Relaxed structures from a DFT study of Cl at the coincidence interface of Rh(111) with O-terminated α-quartz SiO2(0001)

They can include metastable forms and reference structures, such as a clean host or a free molecule. Learned potentials proposed many of the starting structures, and made any amorphous part.

A periodic cell (ClO48Rh92Si20), relaxed in r2SCAN with the first 25 atoms held:
161
Lattice="9.4058 2.3273 0 -6.7184 6.982 0 1.2485 0.1723 25.9086" pbc="T T T"
Si 6.759 2.801 22.11
Si -1.368 5.138 22.058
Si 3.538 5.823 22.062
Si 2.086 1.313 22.208
O 3.373 4.377 22.746
O -1.417 3.805 22.944
O 6.399 4.162 22.872
O -1.533 6.417 23.088
O -4.511 6.906 23.083
O 6.554 1.607 23.213
O 1.36 2.375 23.244
O 3.611 6.901 23.314
Rh -2.983 6.443 24.559
Rh 3.714 4.147 24.734
Rh -0.254 1.803 24.829
Rh 5.121 1.808 24.815
Rh 1.062 4.144 24.845
Rh 6.403 4.155 24.824
Rh -0.327 6.392 24.82
Rh 5.032 6.444 24.834
Rh 1.053 8.769 24.837
Rh 3.719 8.832 24.817
Rh 2.431 1.874 24.937
Rh -1.655 4.065 24.865
Rh 2.333 6.461 24.858
Rh 2.515 0.856 1.033
Rh 3.833 3.189 1.029
Rh 6.527 3.201 1.035
Rh -2.913 5.51 1.048
Rh -0.211 5.505 1.025
Rh 5.151 5.517 1.042
Rh 1.161 7.857 1.041
Rh -0.185 0.842 1.1
Rh -1.555 3.188 1.101
Rh 1.163 3.194 1.104
Rh 2.486 5.507 1.101
Rh -1.539 7.823 1.109
Rh 3.852 7.846 1.055
Rh 2.506 2.381 3.241
Rh 7.873 2.378 3.234
Rh -4.223 4.724 3.235
Rh 1.154 4.718 3.246
Rh 3.843 4.707 3.24
Rh -5.559 7.035 3.243
Rh -0.193 7.029 3.242
Rh -0.184 2.384 3.262
Rh 5.193 2.379 3.26
Rh -1.543 4.701 3.265
Rh 6.53 4.704 3.26
Rh -2.865 7.034 3.273
Rh 2.497 7.035 3.271
Rh 1.17 1.591 5.447
Rh 6.533 1.6 5.44
Rh -0.184 3.919 5.434
Rh 2.504 3.918 5.434
Rh 5.189 3.924 5.436
Rh 7.886 3.921 5.443
Rh 1.165 6.258 5.428
Rh 3.852 6.254 5.441
Rh 2.512 8.58 5.446
Rh 3.847 1.595 5.454
Rh -2.877 3.92 5.452
Rh -1.526 6.243 5.45
Rh -4.21 6.256 5.458
Rh -0.171 0.814 7.64
Rh -1.504 3.139 7.646
Rh 3.845 3.146 7.635
Rh 6.548 3.134 7.63
Rh 1.175 3.151 7.632
Rh -0.161 5.462 7.59
Rh 2.498 5.465 7.625
Rh 5.191 5.473 7.618
Rh -1.517 7.791 7.642
Rh 1.176 7.789 7.625
Rh 2.507 0.818 7.66
Rh -2.848 5.463 7.652
Rh 3.855 7.793 7.654
Rh -0.157 2.366 9.835
Rh 5.187 2.353 9.76
Rh 7.913 2.37 9.807
Rh -1.504 4.671 9.847
Rh 1.184 4.655 9.823
Rh 3.839 4.672 9.812
Rh 6.556 4.683 9.768
Rh -5.525 6.999 9.832
Rh -2.86 7.01 9.816
Rh -0.157 6.984 9.789
Rh 5.214 7.016 9.795
Rh 2.492 2.36 9.906
Rh 2.55 7.007 9.879
Rh -2.856 3.933 11.927
Rh 5.133 3.881 11.851
Rh 1.2 6.24 11.91
Rh -0.147 8.444 11.862
Rh 1.191 1.487 12.026
Rh 3.848 1.587 11.957
Rh -0.119 3.891 12.04
Rh 7.944 4.014 12.014
Rh -1.537 6.237 11.975
Rh 3.907 6.22 12.007
Rh 2.554 8.536 12.019
Rh -4.193 6.2 12.056
Rh 2.611 3.839 12.505
Cl 6.509 3.006 13.498
O 1.063 5.021 13.533
O 5.441 5.844 13.641
O 9.75 2.6 13.723
O 4.352 1.449 13.898
O -0.916 2.55 13.871
O -3.942 6.061 14.212
O 3.221 3.709 14.401
Rh -1.995 6.603 14.425
O -0.075 7.125 14.663
Si -0.333 1.324 14.784
Si 0.917 5.901 14.937
Si 5.657 6.886 14.852
Si 4.045 2.539 15.104
O -2.168 4.735 15.412
O 2.377 6.377 15.425
O 0.845 1.909 15.704
O 8.03 2.915 15.816
O 5.379 3.079 15.845
O 0.347 4.902 16.084
O 4.846 6.394 16.146
O 3.371 1.587 16.229
Si 6.691 2.688 16.703
Si -1.118 4.75 16.711
Si 3.349 6.063 16.674
Si 1.887 1.454 16.83
O 3.204 4.564 17.269
O -5.062 6.913 17.29
O -0.169 8.174 17.282
O -1.205 3.336 17.434
O -1.469 5.965 17.719
O 3.016 7.064 17.898
O 6.685 3.641 18
O 1.772 2.453 18.086
Si -0.895 7.316 18.44
Si 2.505 3.815 18.537
Si 3.644 8.421 18.494
Si 7.323 4.974 18.601
O 6.144 5.988 18.988
O 4.573 1.084 19.147
O 9.171 2.319 19.124
O 1.361 4.747 19.159
O 0.215 7.017 19.575
O 4.73 8.092 19.633
O 3.613 3.474 19.66
O -1.135 2.327 19.872
Si 5.675 6.927 20.209
Si 4.361 2.198 20.319
Si 1.029 5.832 20.298
Si 9.07 3.336 20.375
O 5.824 2.639 20.811
O 1.148 1.317 20.895
O -2.453 5.3 20.884
O 2.374 6.319 21.04
O 4.922 5.996 21.265
O 0.105 5.173 21.423
O 3.551 1.639 21.604
O 8.288 2.671 21.611

A periodic cell (O48Rh92Si20), relaxed in r2SCAN with the first 25 atoms held:
160
Lattice="9.4058 2.3273 0 -6.7184 6.982 0 1.2485 0.1723 25.9086" pbc="T T T"
Si 6.759 2.801 22.11
Si -1.368 5.138 22.058
Si 3.538 5.823 22.062
Si 2.086 1.313 22.208
O 3.373 4.377 22.746
O -1.417 3.805 22.944
O 6.399 4.162 22.872
O -1.533 6.417 23.088
O -4.511 6.906 23.083
O 6.554 1.607 23.213
O 1.36 2.375 23.244
O 3.611 6.901 23.314
Rh -2.983 6.443 24.559
Rh 3.714 4.147 24.734
Rh -0.254 1.803 24.829
Rh 5.121 1.808 24.815
Rh 1.062 4.144 24.845
Rh 6.403 4.155 24.824
Rh -0.327 6.392 24.82
Rh 5.032 6.444 24.834
Rh 1.053 8.769 24.837
Rh 3.719 8.832 24.817
Rh 2.431 1.874 24.937
Rh -1.655 4.065 24.865
Rh 2.333 6.461 24.858
Rh 2.51 0.859 1.042
Rh 3.827 3.192 1.035
Rh 6.521 3.203 1.04
Rh -0.215 5.508 1.03
Rh 5.144 5.519 1.048
Rh 1.155 7.856 1.047
Rh -0.19 0.844 1.105
Rh -1.56 3.191 1.106
Rh 1.157 3.195 1.114
Rh -2.919 5.513 1.054
Rh 2.48 5.508 1.112
Rh -1.545 7.826 1.116
Rh 3.845 7.846 1.063
Rh 7.861 2.38 3.243
Rh -4.234 4.725 3.244
Rh -0.199 2.387 3.271
Rh 2.491 2.382 3.26
Rh 5.182 2.381 3.273
Rh -1.552 4.705 3.278
Rh 1.142 4.72 3.269
Rh 3.833 4.707 3.254
Rh 6.52 4.705 3.27
Rh -5.572 7.038 3.253
Rh -2.876 7.037 3.284
Rh -0.204 7.033 3.253
Rh 2.485 7.035 3.289
Rh 1.148 1.598 5.466
Rh 3.827 1.599 5.471
Rh 6.517 1.604 5.461
Rh -2.895 3.924 5.463
Rh -0.201 3.929 5.459
Rh 2.486 3.923 5.46
Rh 5.172 3.927 5.455
Rh 7.866 3.925 5.461
Rh -4.232 6.256 5.465
Rh -1.542 6.252 5.466
Rh 1.152 6.26 5.461
Rh 3.831 6.255 5.464
Rh 2.492 8.582 5.462
Rh -0.186 5.485 7.634
Rh 5.173 5.474 7.641
Rh -0.202 0.819 7.654
Rh 2.479 0.823 7.676
Rh -1.533 3.139 7.665
Rh 1.135 3.149 7.671
Rh 3.826 3.144 7.66
Rh 6.527 3.139 7.667
Rh -2.877 5.466 7.662
Rh 2.485 5.461 7.673
Rh -1.537 7.802 7.663
Rh 1.153 7.801 7.655
Rh 3.826 7.8 7.677
Rh 5.176 2.371 9.813
Rh -1.53 4.667 9.846
Rh 3.819 4.686 9.829
Rh 6.512 4.673 9.832
Rh -2.88 7.009 9.811
Rh -0.175 7.01 9.84
Rh 5.182 7.021 9.814
Rh -0.198 2.352 9.873
Rh 2.465 2.353 9.922
Rh 7.865 2.353 9.887
Rh 1.176 4.671 9.857
Rh -5.564 6.999 9.851
Rh 2.509 7.015 9.916
Rh 3.841 1.561 11.917
Rh -2.862 3.916 11.938
Rh 6.507 1.6 12.011
Rh -0.178 3.901 11.999
Rh 5.165 3.916 11.957
Rh 7.825 3.954 12.022
Rh -1.544 6.217 11.951
Rh 1.157 6.245 11.982
Rh 3.883 6.274 12.024
Rh 2.476 8.551 12.041
Rh 1.141 1.486 12.064
Rh -4.19 6.226 12.059
Rh 2.512 3.854 12.239
O 1.058 4.824 13.572
O 5.462 5.916 13.641
O 4.851 1.468 13.718
O 9.796 2.522 13.722
O 3.746 3.78 13.879
O 7.932 4.372 13.978
O -3.786 6.144 14.206
Rh -1.797 6.617 14.398
O 0.139 7.072 14.575
Si 4.308 2.602 14.814
Si 8.943 3.426 14.796
Si -3.634 4.632 14.829
Si 1.034 5.789 14.918
O 2.543 6.192 15.313
O -2.038 4.76 15.361
O 0.687 1.922 15.595
O 5.568 3.11 15.665
O 3.291 1.806 15.782
O 8.142 2.552 15.912
O 4.977 6.499 16.143
O 0.428 4.934 16.165
Si 1.904 1.581 16.589
Si 3.477 6.123 16.626
Si 6.72 2.583 16.672
Si -1.064 4.716 16.718
O -4.925 7.059 17.182
O -0.375 8.104 17.224
O 3.398 4.669 17.322
O -1.211 3.273 17.373
O 3.041 7.226 17.711
O 1.877 2.578 17.849
O -1.486 5.864 17.778
O 6.72 3.561 17.956
Si 3.747 8.529 18.354
Si 2.591 3.867 18.484
Si -0.948 7.249 18.46
Si 7.331 4.915 18.556
O 6.154 5.916 18.974
O 9.271 2.373 19.051
O 1.428 4.766 19.127
O -2.18 7.991 19.2
O 0.236 7.013 19.533
O 4.812 8.086 19.479
O 3.616 3.426 19.644
O -1.117 2.31 19.83
Si 5.688 6.914 20.152
Si 4.358 2.168 20.332
Si 9.091 3.327 20.342
Si 1.04 5.826 20.277
O 5.819 2.623 20.812
O 1.16 1.314 20.888
O -2.462 5.279 20.881
O 2.354 6.321 21.06
O 4.889 6.027 21.216
O 0.087 5.16 21.375
O 3.556 1.644 21.633
O 8.278 2.659 21.561

A periodic cell (ClO48Rh91Si20), relaxed in r2SCAN with the first 25 atoms held:
160
Lattice="9.4058 2.3273 0 -6.7184 6.982 0 1.2485 0.1723 25.9086" pbc="T T T"
Si 6.759 2.801 22.11
Si -1.368 5.138 22.058
Si 3.538 5.823 22.062
Si 2.086 1.313 22.208
O 3.373 4.377 22.746
O -1.417 3.805 22.944
O 6.399 4.162 22.872
O -1.533 6.417 23.088
O -4.511 6.906 23.083
O 6.554 1.607 23.213
O 1.36 2.375 23.244
O 3.611 6.901 23.314
Rh -2.983 6.443 24.559
Rh 3.714 4.147 24.734
Rh -0.254 1.803 24.829
Rh 5.121 1.808 24.815
Rh 1.062 4.144 24.845
Rh 6.403 4.155 24.824
Rh -0.327 6.392 24.82
Rh 5.032 6.444 24.834
Rh 1.053 8.769 24.837
Rh 3.719 8.832 24.817
Rh 2.431 1.874 24.937
Rh -1.655 4.065 24.865
Rh 2.333 6.461 24.858
Rh 2.514 0.89 1.048
Rh 3.832 3.22 1.039
Rh 6.527 3.229 1.04
Rh -2.915 5.543 1.048
Rh -0.21 5.535 1.032
Rh 5.147 5.541 1.048
Rh -0.188 0.873 1.107
Rh -1.555 3.219 1.105
Rh 1.163 3.226 1.112
Rh 2.487 5.54 1.115
Rh -1.538 7.86 1.118
Rh 1.162 7.882 1.05
Rh 3.852 7.876 1.06
Rh 7.87 2.436 3.247
Rh -4.223 4.782 3.236
Rh -0.185 2.443 3.272
Rh 2.501 2.44 3.255
Rh 5.191 2.438 3.28
Rh -1.542 4.767 3.269
Rh 1.153 4.777 3.273
Rh 3.845 4.768 3.263
Rh 6.536 4.766 3.271
Rh -5.562 7.094 3.261
Rh -2.868 7.094 3.28
Rh -0.193 7.089 3.255
Rh 2.498 7.095 3.293
Rh 1.161 1.687 5.466
Rh 3.853 1.685 5.47
Rh 6.536 1.689 5.47
Rh -2.875 4.006 5.452
Rh -0.185 4.016 5.457
Rh 2.508 4.011 5.456
Rh 5.197 4.012 5.462
Rh 7.882 4.009 5.467
Rh -4.214 6.343 5.467
Rh -1.518 6.336 5.464
Rh 1.17 6.349 5.465
Rh 3.851 6.342 5.463
Rh 2.505 8.673 5.474
Rh 2.503 0.914 7.646
Rh -2.858 5.571 7.632
Rh -0.161 5.593 7.648
Rh -0.176 0.929 7.667
Rh -1.507 3.251 7.659
Rh 1.164 3.259 7.656
Rh 3.849 3.253 7.654
Rh 6.545 3.254 7.682
Rh 2.513 5.593 7.674
Rh 5.199 5.591 7.653
Rh -1.526 7.907 7.674
Rh 1.176 7.922 7.669
Rh 3.855 7.921 7.687
Rh 2.503 2.472 9.799
Rh 5.205 2.505 9.845
Rh -1.505 4.789 9.848
Rh 1.149 4.831 9.824
Rh 3.876 4.83 9.806
Rh -0.174 7.158 9.824
Rh 5.228 7.177 9.805
Rh -0.18 2.481 9.869
Rh 7.882 2.468 9.92
Rh 6.553 4.789 9.861
Rh -5.54 7.149 9.924
Rh -2.871 7.169 9.86
Rh 2.522 7.167 9.922
Rh 3.811 1.771 11.942
Rh -2.8 4.058 11.936
Cl 2.582 4.671 11.915
Rh -1.52 6.353 11.917
Rh 1.192 1.757 11.99
Rh 5.267 4.011 12.028
Rh 3.99 6.522 12.034
Rh 6.485 1.707 12.064
Rh -0.202 4.048 12.075
Rh 7.911 4.048 12.054
Rh -4.15 6.443 12.135
Rh 1.097 6.504 12.105
Rh 2.55 8.75 12.069
O 3.989 3.171 13.549
O 5.476 5.947 13.603
O 0.858 3.837 13.833
O 5.651 1.332 14.011
O 7.995 4.066 14.009
O 2.689 8.744 14.016
O 0.534 6.422 14.15
O -3.606 6.179 14.248
Rh -1.483 6.434 14.358
Si 4.613 2.355 14.795
Si -3.584 4.64 14.817
Si 1.164 5.068 14.83
Si 8.941 3.067 14.86
O 2.682 5.506 15.247
O -1.985 4.612 15.331
O 0.853 1.518 15.42
O 3.484 1.587 15.665
O 5.541 3.215 15.797
O 4.976 6.484 16.084
O 8.11 2.556 16.158
O 0.439 4.824 16.27
Si 2.071 1.421 16.459
Si 3.502 5.999 16.562
Si -1.072 4.564 16.733
Si 6.648 2.574 16.806
O -0.532 8.05 17.176
O -1.26 3.107 17.349
O -4.764 6.998 17.256
O 2.968 7.266 17.429
O 1.994 2.603 17.557
O 3.561 4.743 17.563
O -1.509 5.731 17.768
O 6.645 3.448 18.156
Si 3.729 8.44 18.267
Si -0.955 7.121 18.429
Si 2.634 3.771 18.457
Si 7.337 4.823 18.613
O 9.288 2.299 19.022
O 6.213 5.871 19.022
O 1.423 4.565 19.167
O -2.133 7.807 19.297
O 0.328 6.894 19.384
O 4.707 7.9 19.43
O 3.583 3.212 19.618
O -1.045 2.261 19.837
Si 1.066 5.728 20.227
Si 5.683 6.862 20.166
Si 9.123 3.245 20.324
Si 4.383 2.042 20.358
O 5.82 2.578 20.822
O 1.193 1.24 20.873
O -2.498 5.282 20.906
O 2.371 6.258 21.011
O 4.912 5.981 21.254
O 0.07 5.175 21.352
O 8.28 2.627 21.553
O 3.58 1.606 21.688

A periodic cell (ClO48Rh92Si20), relaxed in r2SCAN with the first 25 atoms held:
161
Lattice="9.4058 2.3273 0 -6.7184 6.982 0 1.2485 0.1723 25.9086" pbc="T T T"
Si 6.759 2.801 22.11
Si -1.368 5.138 22.058
Si 3.538 5.823 22.062
Si 2.086 1.313 22.208
O 3.373 4.377 22.746
O -1.417 3.805 22.944
O 6.399 4.162 22.872
O -1.533 6.417 23.088
O -4.511 6.906 23.083
O 6.554 1.607 23.213
O 1.36 2.375 23.244
O 3.611 6.901 23.314
Rh -2.983 6.443 24.559
Rh 3.714 4.147 24.734
Rh -0.254 1.803 24.829
Rh 5.121 1.808 24.815
Rh 1.062 4.144 24.845
Rh 6.403 4.155 24.824
Rh -0.327 6.392 24.82
Rh 5.032 6.444 24.834
Rh 1.053 8.769 24.837
Rh 3.719 8.832 24.817
Rh 2.431 1.874 24.937
Rh -1.655 4.065 24.865
Rh 2.333 6.461 24.858
Rh 2.51 0.859 1.036
Rh 3.828 3.193 1.029
Rh 6.521 3.204 1.032
Rh -2.919 5.515 1.044
Rh -0.214 5.509 1.027
Rh 5.143 5.519 1.042
Rh 1.157 7.856 1.042
Rh -0.191 0.844 1.099
Rh -1.558 3.191 1.098
Rh 1.159 3.198 1.109
Rh 2.48 5.508 1.105
Rh -1.542 7.828 1.109
Rh 3.845 7.848 1.053
Rh 2.493 2.385 3.246
Rh 7.861 2.382 3.235
Rh -4.233 4.729 3.225
Rh 3.835 4.712 3.243
Rh -5.572 7.04 3.244
Rh -0.203 7.036 3.246
Rh -0.198 2.389 3.259
Rh 5.181 2.386 3.262
Rh -1.553 4.711 3.262
Rh 1.144 4.721 3.263
Rh 6.523 4.709 3.256
Rh -2.875 7.04 3.267
Rh 2.486 7.037 3.276
Rh 1.149 1.603 5.449
Rh 3.832 1.603 5.449
Rh 6.519 1.609 5.449
Rh -2.893 3.931 5.439
Rh -0.199 3.938 5.442
Rh 2.492 3.93 5.44
Rh 5.179 3.932 5.442
Rh 7.87 3.933 5.441
Rh -4.231 6.262 5.444
Rh -1.54 6.261 5.448
Rh 1.154 6.269 5.447
Rh 3.836 6.263 5.444
Rh 2.491 8.587 5.448
Rh -0.194 0.828 7.63
Rh -1.53 3.154 7.627
Rh 1.143 3.159 7.635
Rh 3.836 3.154 7.628
Rh 6.53 3.151 7.644
Rh -2.884 5.468 7.632
Rh -0.194 5.496 7.609
Rh 5.18 5.483 7.622
Rh -1.538 7.809 7.648
Rh 3.834 7.812 7.65
Rh 2.488 0.824 7.652
Rh 2.495 5.474 7.651
Rh 1.158 7.811 7.651
Rh -0.207 2.37 9.789
Rh 2.465 2.367 9.831
Rh 5.195 2.357 9.819
Rh -1.547 4.682 9.825
Rh 1.161 4.69 9.801
Rh 3.841 4.681 9.8
Rh 6.525 4.665 9.828
Rh -2.891 7.002 9.796
Rh -0.194 7.009 9.82
Rh 5.182 7.021 9.811
Rh 7.876 2.36 9.852
Rh -5.561 7.014 9.875
Rh 2.492 7.038 9.85
Rh 3.822 1.585 11.845
Rh -2.874 3.892 11.939
Rh -0.197 3.941 11.923
Rh 1.14 6.236 11.938
Rh 3.846 6.263 11.93
Rh 1.095 1.611 11.998
Rh 5.218 3.874 11.979
Rh 7.853 3.928 11.986
Rh -1.594 6.239 11.989
Rh -0.184 8.512 12.024
Rh 2.518 8.559 12.042
Rh 2.535 3.931 12.109
Rh -4.236 6.205 12.092
O 3.995 3.931 13.548
O 1.148 4.836 13.537
O -0.308 1.911 13.617
O 3.895 1.542 13.773
O 6.075 5.715 13.811
O 2.622 8.655 14.011
O -3.978 5.963 14.22
Cl -0.061 7.734 14.262
Rh -2.158 6.847 14.424
Si 9.171 3.073 14.797
Si 3.891 2.753 14.942
Si -3.484 4.539 14.891
Si 1.691 4.824 15.072
O 2.433 3.419 15.308
O -1.954 4.983 15.413
O 2.713 6.038 15.37
O 5.283 3.265 15.616
O 0.988 1.16 15.743
O 7.862 3.085 15.735
O 3.637 1.457 16.101
O 0.506 4.962 16.14
O 5.134 6.406 16.213
Si 6.518 2.862 16.583
Si -0.969 4.847 16.73
Si 3.62 6.128 16.712
Si 2.182 1.333 16.805
O -0.293 8.35 17.207
O -1.194 3.414 17.39
O 3.488 4.747 17.535
O -4.536 6.955 17.671
O 3.121 7.322 17.663
O 1.926 2.567 17.831
O -1.303 6.021 17.764
O 6.54 3.81 17.89
Si -0.827 7.427 18.417
Si 2.577 3.856 18.539
Si 7.292 5.064 18.535
Si 3.767 8.51 18.545
O 9.251 2.45 19.025
O 6.16 6.113 18.98
O 1.369 4.755 19.113
O 4.616 1.08 19.187
O 0.357 7.132 19.492
O -1.183 2.354 19.811
O 3.528 3.415 19.758
O 4.535 7.983 19.852
Si 1.042 5.869 20.236
Si 9.065 3.393 20.327
Si 5.641 6.906 20.277
Si 4.355 2.175 20.358
O 5.809 2.654 20.826
O 1.137 1.376 20.895
O -2.522 5.322 20.96
O 2.376 6.296 21.035
O 0.052 5.232 21.323
O 4.947 5.887 21.292
O 8.275 2.692 21.548
O 3.571 1.589 21.645

A periodic cell (O48Rh92Si20), relaxed in r2SCAN with the first 25 atoms held:
160
Lattice="9.4058 2.3273 0 -6.7184 6.982 0 1.2485 0.1723 25.9086" pbc="T T T"
Si 6.759 2.801 22.11
Si -1.368 5.138 22.058
Si 3.538 5.823 22.062
Si 2.086 1.313 22.208
O 3.373 4.377 22.746
O -1.417 3.805 22.944
O 6.399 4.162 22.872
O -1.533 6.417 23.088
O -4.511 6.906 23.083
O 6.554 1.607 23.213
O 1.36 2.375 23.244
O 3.611 6.901 23.314
Rh -2.983 6.443 24.559
Rh 3.714 4.147 24.734
Rh -0.254 1.803 24.829
Rh 5.121 1.808 24.815
Rh 1.062 4.144 24.845
Rh 6.403 4.155 24.824
Rh -0.327 6.392 24.82
Rh 5.032 6.444 24.834
Rh 1.053 8.769 24.837
Rh 3.719 8.832 24.817
Rh 2.431 1.874 24.937
Rh -1.655 4.065 24.865
Rh 2.333 6.461 24.858
Rh 2.516 0.861 1.038
Rh 3.834 3.194 1.033
Rh 6.528 3.206 1.035
Rh -2.913 5.516 1.047
Rh -0.209 5.511 1.028
Rh 5.149 5.521 1.045
Rh 1.162 7.858 1.044
Rh -0.184 0.845 1.102
Rh -1.552 3.192 1.099
Rh 1.166 3.2 1.109
Rh 2.488 5.512 1.107
Rh -1.536 7.83 1.111
Rh 3.852 7.849 1.055
Rh 2.506 2.387 3.248
Rh 7.874 2.385 3.24
Rh -4.219 4.73 3.23
Rh 3.847 4.716 3.248
Rh -5.558 7.043 3.248
Rh -0.19 7.039 3.249
Rh -0.183 2.391 3.263
Rh 5.194 2.387 3.268
Rh -1.537 4.712 3.263
Rh 1.156 4.725 3.262
Rh 6.538 4.71 3.263
Rh -2.863 7.042 3.274
Rh 2.499 7.041 3.283
Rh -2.87 3.937 5.443
Rh -0.179 3.938 5.446
Rh 2.51 3.932 5.444
Rh 5.197 3.937 5.445
Rh 1.171 1.606 5.459
Rh 3.851 1.604 5.459
Rh 6.539 1.612 5.452
Rh 7.889 3.937 5.452
Rh -4.211 6.261 5.452
Rh -1.522 6.263 5.45
Rh 1.173 6.271 5.453
Rh 3.855 6.266 5.451
Rh 2.511 8.592 5.457
Rh -0.173 0.826 7.65
Rh -1.5 3.159 7.64
Rh 1.165 3.163 7.644
Rh 3.861 3.154 7.633
Rh 6.556 3.155 7.649
Rh -2.853 5.474 7.644
Rh -0.166 5.501 7.617
Rh 5.207 5.492 7.625
Rh 2.508 0.826 7.662
Rh 2.516 5.482 7.653
Rh -1.511 7.807 7.657
Rh 1.183 7.813 7.662
Rh 3.862 7.818 7.659
Rh 2.502 2.347 9.848
Rh -0.164 2.389 9.823
Rh 5.215 2.376 9.795
Rh -1.502 4.695 9.842
Rh 1.199 4.691 9.815
Rh 3.882 4.699 9.773
Rh 6.567 4.686 9.829
Rh -2.853 7.004 9.815
Rh -0.162 7.014 9.835
Rh 5.218 7.031 9.823
Rh 7.912 2.362 9.859
Rh -5.533 7.011 9.901
Rh 2.522 7.027 9.877
Rh 3.865 1.574 11.886
Rh -2.833 3.904 11.944
Rh 1.137 1.625 12.04
Rh 6.553 1.587 11.973
Rh 2.6 3.912 11.968
Rh 5.247 3.911 11.968
Rh 7.894 3.937 11.981
Rh -0.101 3.971 11.985
Rh 1.194 6.241 12.004
Rh -1.531 6.262 12.022
Rh 3.879 6.259 11.95
Rh -4.189 6.228 12.086
Rh 2.531 8.536 12.059
O 3.948 3.944 13.521
O -0.339 1.86 13.642
O 0.713 5.135 13.691
O 4.48 1.622 13.771
O 6.025 5.759 13.804
O 2.638 8.59 14.034
O -3.825 6.054 14.188
Rh -2.022 6.844 14.482
Si 9.041 2.996 14.793
Si 3.812 2.784 14.866
Si -3.476 4.577 14.891
Si 1.547 4.854 15.05
O 2.277 3.412 15.11
O 2.633 6.019 15.334
O 7.604 2.897 15.526
O -1.96 4.968 15.458
O 5.075 3.312 15.764
O 0.701 1.14 15.896
O 3.404 1.431 15.875
O 5.057 6.479 16.164
O 0.506 4.928 16.284
Si 6.378 2.783 16.558
Si 3.55 6.147 16.66
Si 2.05 1.334 16.753
Si -0.997 4.78 16.788
O -0.477 8.227 17.089
O -1.25 3.314 17.36
O 3.441 4.784 17.512
O -4.551 6.971 17.64
O 3.067 7.353 17.607
O 1.918 2.589 17.77
O 6.6 3.649 17.901
O -1.373 5.914 17.857
Si -0.875 7.357 18.408
Si 2.566 3.859 18.513
Si 7.28 4.957 18.533
Si 3.767 8.494 18.509
O 9.261 2.414 19.041
O 6.132 5.987 18.977
O 1.36 4.718 19.146
O 4.61 1.046 19.207
O 0.371 7.117 19.427
O 3.547 3.396 19.702
O 8.227 4.639 19.809
O 4.569 7.928 19.776
Si 1.046 5.873 20.228
Si 5.656 6.851 20.249
Si 9.073 3.359 20.336
Si 4.357 2.17 20.351
O 5.812 2.653 20.821
O 1.143 1.356 20.893
O -2.503 5.272 20.925
O 2.385 6.303 21.02
O 0.054 5.276 21.334
O 4.949 5.881 21.3
O 3.567 1.606 21.643
O 8.278 2.672 21.56
